Relaxed structures from a DFT study of a free-standing (-101) film of 8 cation layers cut from monoclinic (P21/c) ZrO2; with 1 × (O replaced by 2 Cl) on each face per 35 Å² cell

They can include metastable forms, forms that only their symmetry keeps from distorting, and reference structures, such as a clean host or a free molecule. Many lattices were held, and may come from another functional. Learned potentials proposed many of the starting structures, and made any amorphous part.

A film (4 Cl, 30 O and 16 Zr atoms), relaxed in r2SCAN+rVV10:
50
Lattice="5.2336 0 0 0 6.7597 0 0 0 33.1" pbc="T T F"
Cl 2.804 2.221 6.98
Cl 1.553 5.006 8.165
Zr 2.495 2.73 9.284
O 1.41 0.951 9.568
O 3.891 1.266 9.778
Zr 2.793 6.271 9.96
O 3.622 4.286 10.179
O 0.97 3.142 10.676
Zr 0.223 1.171 11.236
O 1.333 5.908 11.425
O 4.005 6.345 11.719
Zr 5.012 4.388 11.77
O 4.283 2.503 12.347
O 1.709 1.328 12.698
Zr 2.395 6.146 13.325
O 1.324 4.164 13.433
O 3.876 4.625 13.671
Zr 2.822 2.658 13.807
O 3.524 0.71 14.42
O 0.895 6.34 14.694
Zr 0.204 4.386 15.281
O 1.265 2.402 15.433
O 3.952 2.877 15.663
Zr 5.008 0.897 15.826
O 4.326 5.703 16.426
O 1.709 4.58 16.673
Zr 2.391 2.626 17.273
O 1.335 0.646 17.436
O 3.881 1.121 17.667
Zr 2.82 5.897 17.818
O 3.512 3.943 18.405
O 0.907 2.813 18.678
Zr 0.205 0.866 19.291
O 1.26 5.659 19.428
O 3.941 6.119 19.666
Zr 5.012 4.137 19.774
O 4.326 2.196 20.401
O 1.666 1.021 20.753
Zr 2.396 5.897 21.33
O 1.389 3.94 21.381
O 3.95 4.375 21.674
Zr 2.841 2.353 21.863
O 3.589 0.382 22.422
O 1.007 5.998 22.922
Zr 0.177 4.013 23.139
O 1.275 2.259 23.322
O 4.028 2.572 23.531
Zr 5.113 0.794 23.816
Cl 4.168 5.279 24.934
Cl 0.191 1.302 26.12
